Relaxed point defects in Pt7Hf (Fm-3m)

Each is one defect in a periodic cell, named by the atoms that it adds and removes. Nearby atoms may have rearranged, and its site needn't be the most stable one. Unless it was free, the lattice is the bulk crystal's, which may come from another functional.

One Pt vacancy (Hf6Pt41), relaxed in r2SCAN:
47
Lattice="7.9532 3.9766 -3.9766 3.9766 -7.9532 -3.9766 -7.9532 3.9766 -3.9766" pbc="T T T"
Pt 2.024 0.004 -9.983
Pt 1.991 -1.98 -7.965
Pt 5.959 -1.979 -7.965
Pt 9.977 -2.025 -7.952
Hf 3.976 0 -7.972
Pt 1.999 1.984 -7.959
Hf 0 3.996 -7.953
Pt -2.024 -2.03 -7.95
Pt 0 0.01 -7.943
Pt -2.024 -3.975 -6.001
Pt 1.995 -3.988 -5.956
Pt 5.962 -3.988 -5.956
Pt -3.977 -2.021 -5.998
Pt -0.009 -2 -5.976
Pt 3.977 -1.997 -5.974
Pt 7.963 -1.999 -5.977
Pt -1.999 -0.006 -5.969
Pt 1.988 0 -5.965
Pt 5.976 0.006 -5.961
Pt -3.986 1.999 -5.953
Pt 0 1.997 -5.956
Pt 3.986 2 -5.954
Pt -1.986 3.988 -5.974
Pt 1.982 3.988 -5.974
Pt 0 6.015 -6.015
Pt 6.001 3.975 -5.929
Pt 0 -3.976 -3.976
Hf 3.977 -3.996 -3.977
Pt -1.988 -1.988 -3.977
Pt 1.977 -1.984 -3.971
Pt 5.965 -1.988 -3.977
Pt -3.977 0 -3.977
Hf 0 0 -3.958
Pt 3.977 -0.01 -3.986
Pt -6.001 2.025 -3.978
Pt -1.982 1.979 -3.965
Pt 1.986 1.98 -3.965
Pt 6.001 2.03 -3.98
Hf -3.991 3.977 -3.977
Pt 0 3.977 -3.977
Hf 3.991 3.976 -3.976
Pt 1.988 -3.977 -1.988
Pt 0 -1.955 -1.955
Pt -3.977 1.988 -1.988
Pt 3.977 1.988 -1.988
Pt 1.952 -0.004 -1.947
Pt 0 1.938 -1.938
